Relaxed structures: P63/mmc YCuO2(11-20) on F-43m CdS(100)

1 cell of YCuO2(11-20) on 4 of CdS(100), with [1-100] along [001]; the film is strained by +3.3% and −3.8% in the plane and −0.2% along its normal. The learned potential PET-MAD placed the film on the substrate, for up to three pairs of terminations. DFT then relaxed up to 6 Å on each side of the interface, with the rest of the substrate held and the rest of the film rigid, and the same atoms of each slab alone.

The interface (32 Cd, 22 Cu, 44 O, 32 S and 22 Y atoms), relaxed in r2SCAN+rVV10:
152
Lattice="4.1451 4.1451 0 -8.2902 8.2902 0 0 0 53.76" pbc="T T F"
Cd 0.002 8.282 6.584
Cd -4.143 12.427 6.584
S -1.817 4.143 6.785
S 1.823 4.144 6.788
S -5.963 8.288 6.785
S -2.323 8.289 6.788
Cd -2.072 2.071 8.278
Cd -6.217 6.216 8.278
Cd -2.072 6.214 8.275
Cd -6.217 10.359 8.275
S 0.001 2.061 9.76
S -4.144 6.206 9.76
S 0 6.23 9.76
S -4.145 10.375 9.76
Cd 0 0 11.21
Cd -4.145 4.145 11.21
Cd 0 4.145 11.21
Cd -4.145 8.29 11.21
S -2.072 4.145 12.676
S 2.072 4.145 12.676
S -6.218 8.29 12.676
S -2.072 8.29 12.676
Cd -2.072 2.072 14.141
Cd 2.072 2.072 14.141
Cd -6.218 6.218 14.141
Cd -2.072 6.218 14.141
S 0 2.072 15.607
S -4.145 6.218 15.607
S 0 6.218 15.607
S -4.145 10.363 15.607
Cd 0 0 17.072
Cd -4.145 4.145 17.072
Cd 0 4.145 17.072
Cd -4.145 8.29 17.072
S -2.072 4.145 18.538
S 2.072 4.145 18.538
S -6.218 8.29 18.538
S -2.072 8.29 18.538
Cd -2.072 2.072 20.003
Cd 2.072 2.072 20.003
Cd -6.218 6.218 20.003
Cd -2.072 6.218 20.003
S 0 2.072 21.469
S -4.145 6.218 21.469
S 0 6.218 21.469
S -4.145 10.363 21.469
Cd 0 0 22.934
Cd -4.145 4.145 22.934
Cd 0 4.145 22.934
Cd -4.145 8.29 22.934
S -2.09 8.272 24.335
S -2.043 4.118 24.375
S 2.067 4.098 24.43
S -6.223 8.354 24.42
Cd -1.97 2.05 25.836
Cd -6.198 6.199 25.753
Cd -2.136 6.217 25.801
Cd 1.994 2.085 25.987
S 0.019 6.499 27.149
S -4.181 5.948 27.226
S -4.083 10.484 27.315
S -0.057 1.897 27.556
Cd -4.435 8.212 28.121
Cd 0.026 4.266 28.184
Y -3.938 12.013 29.729
Y 0.194 7.729 29.799
O -5.885 8.211 29.854
O 2.348 3.111 30.08
O -0.201 5.529 30.107
O -3.472 5.608 30.238
Cu -4.742 6.865 30.363
Cu 1.178 4.404 30.471
O -2.442 3.381 31.45
O -3.686 10.463 31.407
O 0.237 0.901 31.526
Cu -1.135 2.11 31.53
O -1.201 7.775 31.51
Cu -2.411 9.154 31.477
Y -5.848 9.756 31.487
Y -1.81 5.58 31.571
O 2.318 2.906 33.295
Cu 1.024 4.212 33.254
O -0.298 5.489 33.333
Cu -4.539 6.965 33.264
Y 0.302 7.652 33.287
O -5.797 8.296 33.289
Y -3.816 11.831 33.265
O -3.242 5.668 33.362
O 0.226 0.839 35.041
Cu -1.075 2.13 35.04
O -2.381 3.415 35.041
Y -1.755 5.592 35.041
O -1.133 7.77 35.042
Cu -2.436 9.059 35.04
Y -5.899 9.739 35.04
O -3.735 10.353 35.041
O 2.298 2.911 36.796
Cu 0.998 4.202 36.795
O -0.309 5.488 36.797
O -3.206 5.697 36.797
Cu -4.509 6.986 36.796
Y 0.317 7.664 36.796
O -5.808 8.28 36.796
Y -3.827 11.812 36.796
O 0.226 0.839 38.552
Cu -1.075 2.13 38.551
O -2.381 3.415 38.553
Y -1.755 5.592 38.552
O -1.133 7.77 38.553
Cu -2.436 9.059 38.552
Y -5.899 9.739 38.552
O -3.735 10.353 38.552
O 2.298 2.911 40.308
Cu 0.998 4.202 40.307
O -0.309 5.488 40.308
O -3.206 5.697 40.309
Cu -4.509 6.986 40.308
Y 0.317 7.664 40.308
O -5.808 8.28 40.308
Y -3.827 11.812 40.308
O 0.226 0.839 42.064
Cu -1.075 2.13 42.063
O -2.381 3.415 42.064
Y -1.755 5.592 42.064
O -1.133 7.77 42.065
Cu -2.436 9.059 42.063
Y -5.899 9.739 42.063
O -3.735 10.353 42.064
O 2.298 2.9 43.811
Cu 1.008 4.213 43.831
O -0.309 5.502 43.813
O -3.205 5.685 43.812
Cu -4.515 6.98 43.833
Y 0.316 7.665 43.788
O -5.81 8.291 43.812
Y -3.828 11.812 43.785
Cu -1.131 2.073 45.545
Cu -2.381 9.114 45.543
O 0.201 0.812 45.589
O -2.393 3.404 45.59
Y -1.755 5.592 45.645
O -1.122 7.782 45.592
Y -5.901 9.738 45.644
O -3.714 10.376 45.586
Cu 1.105 4.311 47.061
Cu -4.609 6.888 47.06
O 2.37 3.029 47.189
O -3.338 5.612 47.188
O -0.179 5.573 47.196
Y 0.317 7.664 47.199
O -5.881 8.163 47.195
Y -3.827 11.809 47.197

The strained slab of P63/mmc YCuO2(11-20) alone (22 Cu, 44 O and 22 Y atoms), relaxed in r2SCAN+rVV10:
88
Lattice="4.1451 4.1451 0 -8.2902 8.2902 0 0 0 30.72" pbc="T T F"
O 2.371 3.025 6.728
O -3.334 5.611 6.728
O -0.169 5.576 6.725
Y 0.312 7.668 6.719
O -5.885 8.151 6.727
Y -3.831 11.814 6.721
Cu 1.122 4.321 6.818
Cu -4.626 6.864 6.82
O 0.203 0.813 8.33
O -2.39 3.401 8.321
Y -1.751 5.586 8.268
O -1.123 7.777 8.327
Y -5.897 9.733 8.27
O -3.711 10.371 8.323
Cu -1.144 2.056 8.356
Cu -2.372 9.119 8.356
O 2.303 2.895 10.1
Cu 1.019 4.212 10.075
O -0.3 5.495 10.099
O -3.201 5.68 10.1
Cu -4.517 6.966 10.074
Y 0.32 7.66 10.121
O -5.803 8.281 10.099
Y -3.823 11.806 10.124
O 0.231 0.832 11.848
Cu -1.07 2.123 11.847
O -2.376 3.408 11.849
Y -1.75 5.585 11.848
O -1.128 7.763 11.849
Cu -2.431 9.052 11.848
Y -5.894 9.732 11.848
O -3.73 10.346 11.848
O 2.304 2.904 13.604
Cu 1.003 4.195 13.603
O -0.303 5.481 13.604
O -3.2 5.69 13.605
Cu -4.503 6.979 13.604
Y 0.322 7.657 13.604
O -5.803 8.273 13.604
Y -3.821 11.805 13.604
O 0.231 0.832 15.36
Cu -1.07 2.123 15.359
O -2.376 3.408 15.36
Y -1.75 5.585 15.36
O -1.128 7.763 15.361
Cu -2.431 9.052 15.36
Y -5.894 9.732 15.36
O -3.73 10.346 15.36
O 2.304 2.904 17.116
Cu 1.003 4.195 17.115
O -0.303 5.481 17.116
O -3.2 5.69 17.117
Cu -4.503 6.979 17.115
Y 0.322 7.657 17.116
O -5.803 8.273 17.116
Y -3.821 11.805 17.115
O 0.231 0.832 18.872
Cu -1.07 2.123 18.871
O -2.376 3.408 18.872
Y -1.75 5.585 18.872
O -1.128 7.763 18.873
Cu -2.431 9.052 18.871
Y -5.894 9.732 18.871
O -3.73 10.346 18.872
O 2.304 2.893 20.619
Cu 1.013 4.207 20.639
O -0.303 5.495 20.62
O -3.2 5.678 20.62
Cu -4.51 6.973 20.641
Y 0.321 7.659 20.596
O -5.805 8.284 20.619
Y -3.823 11.805 20.593
O 0.206 0.805 22.397
Cu -1.126 2.066 22.353
O -2.388 3.397 22.398
O -1.116 7.775 22.4
Cu -2.376 9.107 22.351
O -3.708 10.369 22.394
Y -1.75 5.585 22.453
Y -5.896 9.731 22.452
Cu 1.111 4.304 23.869
Cu -4.604 6.881 23.867
O 2.376 3.022 23.997
O -3.333 5.606 23.996
O -0.174 5.566 24.004
Y 0.322 7.657 24.006
O -5.876 8.156 24.003
Y -3.822 11.802 24.004

The interface (32 Cd, 22 Cu, 44 O, 32 S and 22 Y atoms), relaxed in r2SCAN+rVV10:
152
Lattice="4.1451 4.1451 0 -8.2902 8.2902 0 0 0 56" pbc="T T F"
S 1.972 4.136 7.159
S -2.173 8.281 7.159
Cd 2.097 2.537 8.918
Cd 2.101 5.748 8.906
Cd -2.048 6.682 8.918
Cd -2.044 9.894 8.906
S 0.008 2.068 10.32
S -4.137 6.213 10.32
S 0.016 6.221 10.317
S -4.129 10.366 10.317
Cd -4.126 4.144 11.794
Cd -0.021 4.146 11.789
Cd -8.271 8.289 11.794
Cd -4.167 8.291 11.789
S -2.072 4.145 13.247
S 2.072 4.145 13.247
S -6.218 8.29 13.247
S -2.072 8.29 13.247
Cd -2.072 2.072 14.712
Cd 2.072 2.072 14.712
Cd -6.218 6.218 14.712
Cd -2.072 6.218 14.712
S 0 2.072 16.178
S -4.145 6.218 16.178
S 0 6.218 16.178
S -4.145 10.363 16.178
Cd 0 0 17.644
Cd -4.145 4.145 17.644
Cd 0 4.145 17.644
Cd -4.145 8.29 17.644
S -2.072 4.145 19.109
S 2.072 4.145 19.109
S -6.218 8.29 19.109
S -2.072 8.29 19.109
Cd -2.072 2.072 20.575
Cd 2.072 2.072 20.575
Cd -6.218 6.218 20.575
Cd -2.072 6.218 20.575
S 0 2.072 22.04
S -4.145 6.218 22.04
S 0 6.218 22.04
S -4.145 10.363 22.04
Cd 0 0 23.506
Cd -4.145 4.145 23.506
Cd 0 4.145 23.506
Cd -4.145 8.29 23.506
S -2.072 4.145 24.971
S 2.072 4.145 24.971
S -6.218 8.29 24.971
S -2.072 8.29 24.971
Cd 1.967 2.044 26.407
Cd -1.821 2.054 26.361
Cd -2.277 6.248 26.437
Cd -6.115 6.22 26.515
S 0.077 6.501 27.485
S -4.207 10.405 27.736
S 0.037 1.902 28.069
S -4.133 6.13 28.148
Cd -0.257 4.301 28.469
Cd -4.514 8.449 29.223
Cd -3.614 3.709 29.489
Cd -4.69 11.8 29.796
S -1.462 4.729 30.523
S -6.565 8.079 30.597
O -3.44 8.367 31.405
Y 0.194 2.253 31.505
O 2.394 2.822 31.465
O 2.291 5.708 31.538
Y -3.781 6.21 31.543
O -0.343 8.235 31.543
Cu -4.705 9.688 31.729
Cu 0.877 6.836 31.875
Cu -6.578 7.793 33.112
Y -1.927 8.473 33.127
O 0.354 0.81 33.217
O 0.183 3.635 33.22
Y 2.353 4.269 33.201
Cu -1.062 5.012 33.211
O -2.439 6.265 33.239
O -5.281 6.415 33.16
Cu 0.864 6.994 34.857
O -0.431 8.306 34.913
Cu -4.604 9.789 34.912
Y 0.238 2.204 34.975
O 2.417 2.81 34.982
O 2.2 5.73 34.965
Y -3.914 6.323 34.97
O -3.304 8.506 34.953
O 0.326 0.737 36.715
O 0.142 3.658 36.715
Y 2.307 4.269 36.714
Cu -1.159 4.949 36.714
O -2.465 6.235 36.715
O -5.362 6.444 36.716
Cu -6.665 7.734 36.714
Y -1.84 8.411 36.715
Y 0.234 2.196 38.47
O 2.398 2.81 38.47
O 2.214 5.731 38.471
Y -3.912 6.339 38.471
Cu 0.913 7.022 38.47
O -0.393 8.308 38.471
O -3.29 8.517 38.471
Cu -4.593 9.806 38.47
O 0.326 0.737 40.226
O 0.142 3.658 40.226
Y 2.307 4.269 40.226
Cu -1.159 4.949 40.225
O -2.465 6.235 40.227
O -5.362 6.444 40.227
Cu -6.665 7.734 40.226
Y -1.84 8.411 40.226
Y 0.234 2.196 41.982
O 2.398 2.81 41.982
O 2.214 5.731 41.982
Y -3.912 6.339 41.982
Cu 0.913 7.022 41.981
O -0.393 8.308 41.982
O -3.29 8.517 41.983
Cu -4.593 9.806 41.982
O 0.326 0.737 43.738
O 0.142 3.658 43.738
Y 2.307 4.269 43.738
Cu -1.159 4.949 43.737
O -2.465 6.235 43.738
O -5.362 6.444 43.739
Cu -6.665 7.734 43.738
Y -1.84 8.411 43.738
Y 0.233 2.197 45.459
O 2.396 2.82 45.486
O 2.214 5.72 45.485
Y -3.913 6.34 45.463
Cu 0.924 7.033 45.505
O -0.393 8.321 45.487
O -3.29 8.505 45.486
Cu -4.599 9.8 45.507
Cu -1.216 4.893 47.219
Cu -6.61 7.789 47.217
O 0.347 0.761 47.26
O 0.117 3.632 47.263
Y 2.305 4.268 47.318
O -2.477 6.224 47.264
O -5.351 6.456 47.266
Y -1.839 8.412 47.319
Cu 1.021 7.131 48.735
Cu -4.693 9.708 48.734
Y 0.234 2.194 48.871
O 2.325 2.692 48.869
O 2.286 5.848 48.863
Y -3.912 6.339 48.873
O -3.422 8.432 48.862
O -0.263 8.393 48.87
